Relaxed surfaces of Ba2MgB2O6 (R-3m)

Miller indices refer to the conventional cell with roughly a = 5.3 Å, c = 16.5 Å. A slab's termination, or an adsorbate's site, needn't be the most stable one. Unless it was free, the lattice is the bulk crystal's, which may come from another functional.

A (0001) slab (4 B, 4 Ba, 2 Mg and 12 O atoms), relaxed in r2SCAN:
22
Lattice="5.352 0 0 -2.676 4.635 0 0 0 24.9497" pbc="T T F"
Ba 0 0 8.067
O 2.676 0.166 8.491
B 2.676 1.545 8.48
O 1.481 2.235 8.491
O 3.871 2.235 8.491
Mg 0 3.09 9.669
B 0 0 11.01
O 0 1.384 10.978
O -1.477 3.943 10.978
O 1.477 3.943 10.978
Ba 2.676 1.545 11.533
Ba 0 3.09 13.417
B 0 0 13.939
O 1.199 0.692 13.972
O 4.153 0.692 13.972
O 2.676 3.251 13.972
Mg 2.676 1.545 15.281
O -1.195 2.4 16.459
O 1.195 2.4 16.459
B 0 3.09 16.47
O 0 4.469 16.459
Ba 0 0 16.882
